Relaxed point defects in TeFeCrO6 (P-421m)

Each is one defect in a periodic cell, named by the atoms that it adds and removes. Nearby atoms may have rearranged, and its site needn't be the most stable one. Unless it was free, the lattice is the bulk crystal's, which may come from another functional.

One Te vacancy (Cr10Fe10O60Te9), relaxed in r2SCAN+U:
89
Lattice="4.5906 0 -9.0721 -4.5906 9.1812 0 18.3624 -13.7718 0" pbc="T T T"
O 3.648 3.228 -8.691
O 5.509 1.375 -8.612
O 14.642 -7.795 -8.297
O 19.231 -7.781 -8.278
O 12.856 -6.015 -8.299
O 17.419 -6.015 -8.334
Cr 11.46 -4.6 -8.31
O 10.04 -3.205 -8.294
O 14.651 -3.219 -8.298
O 8.285 -1.427 -8.298
O 12.927 -1.404 -8.279
Cr 6.868 -0.001 -8.349
Cr 11.481 -0.009 -8.299
Cr 2.297 4.581 -8.349
Cr 16.071 -4.579 -8.227
O 21.444 -12.959 -6.954
O 5.914 -0.911 -6.865
O 19.839 -10.176 -6.803
O 16.985 -8.239 -6.818
Te 13.739 -6.915 -6.827
Te 18.33 -6.849 -6.848
O 15.103 -5.554 -6.81
O 12.413 -3.663 -6.823
Te 9.169 -2.291 -6.817
Te 13.79 -2.305 -6.811
O 10.558 -0.943 -6.825
O 7.768 0.929 -6.846
O 3.235 5.459 -6.817
O 5.969 3.749 -6.743
O 4.772 3.313 -6.482
O 17.51 -10.583 -5.359
O 14.626 -7.792 -5.361
O 12.86 -6.024 -5.358
O 10.077 -3.179 -5.364
O 8.269 -1.432 -5.374
O 0.839 6.036 -5.367
O -0.886 7.788 -5.363
O 19.243 -12.375 -5.35
Fe 16.06 -9.182 -5.322
Fe 16.081 -4.578 -5.322
Fe 6.756 0.099 -5.313
Fe 2.184 4.721 -5.335
Fe 11.564 -4.521 -5.23
O 5.448 1.326 -5.132
Fe 13.76 -6.905 -3.757
O 7.792 -3.761 -3.757
Fe 9.174 -2.294 -3.781
O 1.47 3.675 -3.769
Fe 18.381 -11.467 -3.72
O 16.951 -8.304 -3.724
O 15.16 -5.472 -3.706
O 10.603 -5.448 -3.693
O 6.036 -0.955 -3.67
O 10.612 -0.904 -3.724
O 7.8 0.84 -3.678
O 3.142 0.917 -3.716
Fe 4.751 2.162 -3.743
Fe -0.017 6.906 -3.733
O 12.385 -3.689 -3.643
Te 16.078 -9.196 -2.261
O 14.701 -7.83 -2.267
O 3.666 -1.355 -2.259
Te 2.273 0.014 -2.26
O 3.682 3.202 -2.264
Te 2.32 4.547 -2.26
O 0.927 5.901 -2.261
O 17.468 -10.548 -2.23
O 12.831 -5.966 -2.234
Te 11.472 -4.593 -2.205
O 10.113 -3.223 -2.241
O 8.269 -1.419 -2.245
Te 6.914 -0.045 -2.238
O 5.557 1.335 -2.185
O 0.905 1.393 -2.2
O 15.14 -10.043 -0.796
O 12.387 -8.336 -0.766
Cr 13.775 -6.912 -0.786
O 7.765 -3.724 -0.777
Cr 4.591 -2.306 -0.774
Cr 9.185 -2.313 -0.767
O 6.03 -0.929 -0.76
O 3.214 0.848 -0.795
Cr 4.585 2.284 -0.762
O 1.412 3.681 -0.761
O -1.456 5.523 -0.796
O -3.164 8.252 -0.8
O 10.584 -5.465 -0.734
O 12.361 -3.707 -0.714
Cr 0 2.283 -0.568
